Relaxed surfaces of LaCsTe2 (C2/m)

Miller indices refer to the conventional cell with roughly a = 34.5 Å, b = 4.7 Å, c = 10.6 Å, beta = 96.4°. A slab's termination, or an adsorbate's site, needn't be the most stable one. Unless it was free, the lattice is the bulk crystal's, which may come from another functional.

A (100) slab (5 Cs, 5 La and 10 Te atoms), relaxed in r2SCAN+rVV10:
20
Lattice="4.6898 0 0 0 10.591 0 0 0 30.2916" pbc="T T F"
Cs 2.345 3.298 7.828
Te 0 6.447 8.088
Te 0 0.148 8.42
La 2.345 8.517 8.646
Te 2.345 2.685 11.521
La 0 0.575 11.63
Cs 0 5.664 11.745
Te 2.345 8.777 11.829
Te 0 0.42 14.894
Cs 2.345 3.517 15.146
La 2.345 8.813 15.146
Te 0 6.615 15.397
Cs 0 1.37 18.547
Te 2.345 8.848 18.463
La 0 6.46 18.661
Te 2.345 4.349 18.771
La 2.345 9.109 21.646
Te 0 6.887 21.872
Te 0 0.587 22.204
Cs 2.345 3.737 22.464

A (11-2) slab (15 Cs, 15 La and 30 Te atoms), relaxed in r2SCAN+rVV10 with the first 20 atoms held:
60
Lattice="14.1474 0 0 -2.8859 17.1594 0 0 0 24.421" pbc="T T F"
Te 0.368 13.761 11.699
Te 0.199 6.86 11.781
Te -2.81 16.959 11.91
Cs 4.038 7.072 12.042
Te 11.227 10.335 12.034
Cs 4.217 14.009 11.967
Te 11.093 3.534 12.145
La 11.227 6.947 12.148
La 11.379 13.713 12.056
Cs 3.964 0.118 12.21
La 11.038 0.118 12.21
La 7.963 10.448 12.273
Te 8.097 13.861 12.276
La 7.811 3.683 12.365
Te 7.963 7.06 12.387
Cs 1.005 10.323 12.379
Te 7.853 0.436 12.511
Cs 0.826 3.386 12.454
Te 4.844 10.535 12.64
Te 4.675 3.634 12.722
Cs 7.155 6.983 8.203
Te 3.462 13.755 8.249
Te 3.267 6.757 8.261
Cs 7.345 13.895 8.283
Te 0.171 16.795 8.295
Cs 6.995 0.136 8.357
Te 0.09 10.207 8.398
Te -0.017 3.355 8.535
La 0.443 13.617 8.639
La 0.294 6.871 8.724
Cs 4.093 10.26 8.688
La 0.054 0.056 8.83
Cs 3.922 3.266 8.793
Te 11.11 6.94 8.846
Te 11.225 13.682 8.761
La 11.153 10.357 8.939
Te 10.969 0.363 8.991
La 11.014 3.593 9.049
Te 8.015 10.402 9.135
Te 7.878 3.599 9.214
Te 11.312 13.796 15.207
Te 11.175 6.993 15.286
La 8.177 13.802 15.372
Te 8.221 17.033 15.43
La 8.037 7.038 15.482
La 7.875 0.18 15.591
Te 8.08 10.456 15.575
Cs 1.121 14.13 15.628
Te 7.965 3.713 15.66
Cs 0.95 7.135 15.733
La 4.749 10.524 15.697
La 4.6 3.778 15.782
Te 5.06 14.04 15.886
Te 4.953 7.188 16.023
Cs 0.934 0.1 16.064
Te 4.872 0.6 16.126
Cs 11.845 3.5 16.138
Te 1.58 3.64 16.172
Cs 12.035 10.412 16.218
Te 1.776 10.639 16.16

A (001) slab (10 Cs, 10 La and 20 Te atoms), relaxed in r2SCAN+rVV10:
40
Lattice="9.3797 0 0 2.3449 17.2416 0 0 0 26.9145" pbc="T T F"
Cs 9.398 0.282 8.391
Cs 2.314 10.748 9.12
Cs 7.004 11.012 9.129
Te 7.028 14.598 9.44
Te 2.348 14.242 9.472
Cs 2.397 3.988 10.197
Cs 6.985 4.091 10.186
Te 2.353 7.481 10.43
Te 7.044 7.638 10.375
Te 2.303 0.564 11.336
Te 7.075 0.611 11.304
La 4.719 14.558 11.515
La 9.345 14.581 11.499
Te 4.681 11.218 12.161
Te 9.371 11.235 12.15
La 4.704 7.852 12.47
La 9.376 7.853 12.466
Te 4.699 4.483 13.077
Te 9.373 4.482 13.05
La 4.698 1.105 13.417
La 9.372 1.08 13.497
Te 2.336 14.943 13.838
Te 7.041 14.944 13.864
La 2.331 11.574 14.444
La 7.038 11.574 14.449
Te 2.354 8.209 14.754
Te 7.044 8.191 14.764
La 7.069 4.846 15.415
La 2.316 4.868 15.4
Te 2.387 1.62 15.579
Te 6.995 1.574 15.611
Te 9.371 11.789 16.539
Te 4.682 11.946 16.485
Cs 9.429 15.336 16.728
Cs 4.638 15.438 16.718
Te 4.687 5.184 17.443
Te 9.387 4.828 17.475
Cs 9.41 8.414 17.786
Cs 4.721 8.678 17.795
Cs 4.672 1.902 18.524

A (112) slab (15 Cs, 15 La and 30 Te atoms), relaxed in r2SCAN+rVV10 with the first 22 atoms held:
60
Lattice="14.1474 0 0 0.2235 17.3989 0 0 0 26.4465" pbc="T T F"
Te 7.963 6.172 11.335
Te 11.227 9.45 11.651
La 7.963 9.513 11.907
Cs 1.005 9.37 11.986
Te 0.368 12.874 12.013
Te 4.844 9.524 12.284
Cs 4.217 13.063 12.326
La 11.379 12.754 12.353
Te 8.097 12.856 12.599
Te 11.337 15.963 12.864
Cs 1.078 16.215 13.223
La 8.152 16.215 13.223
Te 4.967 16.466 13.582
Te 7.984 2.175 13.848
Cs 11.864 1.968 14.12
La 4.702 2.276 14.094
Te 11.237 5.506 14.163
Te 1.566 2.156 14.433
La 8.118 5.517 14.54
Cs 0.929 5.661 14.461
Te 4.854 5.58 14.796
Te 8.118 8.858 15.111
Te 14.093 10.493 7.986
Cs 3.93 9.875 8.281
Te 3.544 13.435 8.65
La 11.14 10.57 8.717
Cs 7.332 13.602 8.721
Te 8.074 9.912 8.759
La 0.491 13.462 8.991
Te 11.184 13.658 9.175
Te 14.332 16.647 9.293
Cs 4.137 16.943 9.399
La 11.324 16.909 9.926
Te 8.092 17.113 10.116
Te 11.001 2.786 10.274
Cs 0.839 2.622 10.549
Te 0.1 6.138 10.638
La 7.862 2.861 10.832
Te 4.746 2.757 10.98
Cs 4.003 6.242 10.955
La 11.295 5.968 11.153
La 4.785 9.062 15.294
Cs 12.078 8.788 15.492
Te 11.335 12.273 15.467
La 8.219 12.169 15.614
Te 1.834 8.893 15.808
Cs 1.094 12.408 15.897
Te 5.079 12.244 16.172
Te 8.213 15.316 16.33
La 4.98 15.521 16.52
Cs 12.167 15.486 17.048
Te 1.972 15.782 17.154
Te 4.897 1.372 17.271
La 1.442 1.569 17.455
Cs 8.749 1.428 17.725
La 4.941 4.46 17.73
Te 8.007 5.119 17.687
Te 12.537 1.595 17.797
Cs 12.151 5.155 18.166
Te 1.988 4.537 18.461

A (312) slab (20 Cs, 20 La and 40 Te atoms), relaxed in r2SCAN+rVV10 with the first 27 atoms held:
80
Lattice="14.1474 0 0 3.3328 18.3208 0 0 0 29.3783" pbc="T T F"
Te 14.346 5.157 12.415
Cs 4.038 5.253 12.737
La 11.227 5.097 12.787
Te 7.963 5.11 13.051
Te 14.447 15.672 13.115
Cs 4.188 15.851 13.515
La 11.261 15.851 13.515
Te 8.076 16.029 13.915
Te 11.227 8.27 13.98
La 7.963 8.283 14.243
Cs 15.152 8.127 14.293
Te 4.844 8.223 14.615
Te 7.984 0.71 14.763
Cs 11.864 0.455 14.992
La 4.702 0.763 15.024
Te 14.515 11.564 14.982
Te 1.566 0.582 15.335
La 11.379 11.382 15.293
Cs 4.217 11.69 15.325
Te 8.097 11.435 15.554
Te 11.237 3.922 15.702
Cs 0.929 4.018 16.023
La 8.118 3.862 16.074
Te 4.854 3.875 16.337
Te 11.337 14.437 16.402
La 8.152 14.615 16.802
Cs 15.226 14.615 16.802
Te 13.997 3.639 8.041
Cs 3.838 2.855 8.134
Te 6.482 13.701 8.461
Te 8.021 2.819 8.576
Cs 10.523 13.928 8.577
La 11.043 3.562 8.778
Te 14.424 14.125 9.023
La 3.546 14.121 9.063
Te 3.357 6.267 9.165
Cs 7.179 6.393 9.273
La 14.501 6.385 9.589
Te 11.099 6.512 9.794
Te 3.387 17.073 9.843
Cs 7.367 16.921 10.132
La 14.423 16.969 10.354
Te 14.241 9.582 10.547
Te 11.224 17.163 10.596
Cs 4.273 9.432 10.652
La 11.145 9.477 11.154
Te 8.05 9.367 11.293
Cs 0.896 1.81 11.513
Te 11.115 1.993 11.488
La 7.796 1.932 11.62
Te 3.449 12.734 11.812
La 14.456 12.548 11.94
Te 4.682 1.76 11.986
Cs 7.288 12.837 12.012
Te 11.157 12.633 12.221
Te 4.963 14.794 17.153
Te 8.172 7.087 17.304
La 4.896 7.037 17.583
Cs 12.082 6.957 17.601
Te 1.771 7.043 17.811
Te 8.156 17.78 18.071
La 4.762 17.874 18.19
Te 11.315 10.407 18.324
Cs 12.09 17.661 18.282
La 8.223 10.27 18.395
Te 15.918 17.79 18.531
Te 5.074 9.934 18.954
Te 8.129 2.853 19.085
La 5.01 2.606 19.165
Te 1.821 2.399 19.655
Cs 11.961 2.841 19.673
La 4.776 12.931 19.675
Te 8.031 13.163 19.711
Cs 14.811 9.821 19.954
Cs 12.042 13.519 20.128
Te 16.041 13.282 20.321
La 1.707 5.4 20.417
Te 4.9 5.506 20.501
Cs 8.81 5.995 20.985
Te 13.043 6.188 21.186

A (11-1) slab (15 Cs, 15 La and 30 Te atoms), relaxed in r2SCAN+rVV10 with the first 22 atoms held:
60
Lattice="11.5829 0 0 -2.5754 17.2087 0 0 0 29.0032" pbc="T T F"
La -1.482 13.916 12.266
Te 9.915 10.545 12.464
La 9.915 7.167 12.744
Te 9.752 3.762 12.954
La 9.684 0.355 13.207
Te 7.041 14.157 13.46
La 6.878 10.751 13.67
Te 6.878 7.373 13.951
La 6.692 4.003 14.148
Cs 3.252 14.388 14.331
Te 6.743 0.766 14.44
Cs 3.033 7.468 14.808
Te 4.017 10.933 14.958
Cs 2.943 0.532 15.344
Te -0.5 14.224 15.25
Te 3.811 4.049 15.438
Te -0.706 7.341 15.73
Cs 0.278 10.806 15.88
Te 10.726 0.298 16.248
Cs 0.059 3.886 16.357
La 8.202 14.27 16.54
Te 8.016 10.9 16.737
Te -0.165 9.481 7.811
Te -0.126 3.175 8.528
La -0.1 6.555 8.638
La 8.793 17.12 9.145
Te 8.85 13.941 9.154
La 9.029 10.667 9.46
Te 8.651 6.831 9.718
Cs 5.034 13.953 9.964
Te 8.533 0.368 10.144
La 8.632 3.59 10.081
Cs 4.977 7.158 10.466
Te 6.129 10.554 10.562
Cs 2.164 10.508 10.923
Cs 4.83 0.211 11.052
Te 5.734 3.715 11.103
Te 1.338 13.956 11.09
Te 1.2 6.97 11.349
Te -1.553 17.202 11.91
Cs 2.016 3.529 12.03
La 8.054 7.456 17.198
Te 7.768 4.112 17.274
Te 5.109 14.573 17.472
La 7.692 0.796 17.572
La 5.114 10.961 17.843
Te 4.993 7.807 18.229
La 4.582 4.225 18.386
Te 4.748 1.04 18.619
Cs 1.448 14.473 18.946
Cs 1.434 7.953 19.598
Te 9.053 14.025 19.638
Te 1.847 4.312 19.687
Cs 1.038 0.639 19.774
Te 9.383 7.672 19.894
La 6.14 14.666 20.368
Te 8.801 0.501 20.522
Te 4.337 12.076 20.698
Cs 9.757 4.181 20.785
Cs 7.921 10.597 21.227

A (312) slab (20 Cs, 20 La and 40 Te atoms), relaxed in r2SCAN+rVV10 with the first 30 atoms held:
80
Lattice="14.1474 0 0 3.3328 18.3208 0 0 0 29.4613" pbc="T T F"
Cs 11.864 0.455 12.488
La 4.702 0.763 12.521
Te 14.515 11.564 12.479
Te 1.566 0.582 12.831
La 11.379 11.382 12.79
Cs 4.217 11.69 12.822
Te 8.097 11.435 13.051
Te 11.237 3.922 13.198
Cs 0.929 4.018 13.52
La 8.118 3.862 13.571
Te 4.854 3.875 13.834
Te 11.337 14.437 13.899
La 8.152 14.615 14.298
Cs 15.226 14.615 14.298
Te 4.967 14.794 14.698
Te 8.118 7.035 14.763
La 4.854 7.048 15.026
Cs 12.043 6.892 15.077
Te 1.734 6.988 15.399
Te 8.207 17.796 15.546
Te 11.406 10.328 15.766
Cs 12.087 17.541 15.775
La 4.925 17.849 15.807
La 8.27 10.147 16.076
Cs 15.255 10.455 16.109
Te 15.937 17.667 16.118
Te 4.987 10.2 16.337
Te 8.128 2.687 16.485
Cs 11.967 2.783 16.807
La 5.008 2.627 16.857
Te 14.088 9.965 8.044
Cs 3.984 9.27 8.188
Te 8.077 9.244 8.631
La 11.13 9.914 8.764
Te 10.894 2.253 8.872
Cs 0.72 1.545 8.962
Te 3.544 12.688 9.245
Te 4.905 1.525 9.415
Cs 7.337 12.878 9.375
La 7.919 2.257 9.575
La 14.65 12.693 9.608
Te 11.199 12.846 9.809
Te 14.373 4.992 9.896
Cs 4.048 5.038 10.166
La 11.376 4.992 10.334
Te 14.338 15.761 10.515
Te 7.991 5.192 10.575
Cs 4.206 15.807 10.983
La 11.316 15.797 11.156
Te 8.127 16.004 11.433
Cs 15.131 8.161 11.482
Te 11.212 8.324 11.466
La 7.911 8.34 11.655
Te 4.799 8.149 12.036
Te 8.009 0.729 12.312
Te 1.729 2.598 17.053
Te 8.245 13.238 17.232
La 5.06 13.384 17.65
Cs 12.133 13.424 17.751
Te 4.981 5.841 18.05
Te 16.016 13.576 17.983
La 1.662 5.842 18.209
Cs 8.933 5.72 18.361
Te 12.852 5.661 18.708
Te 5.058 16.455 18.83
La 15.745 16.708 19.027
Te 8.224 9.164 19.104
Cs 8.963 16.546 19.123
La 5.119 8.955 19.172
Te 12.727 16.7 19.328
Te 1.935 8.737 19.624
Cs 12.051 9.04 19.598
La 1.793 1.09 19.803
Te 4.828 1.8 19.925
Cs 8.987 1.782 20.386
Te 12.977 1.096 20.523
La 15.898 11.716 20.509
Te 4.987 11.87 20.512
Cs 8.96 12.233 20.998
Te 13.046 12.175 21.222
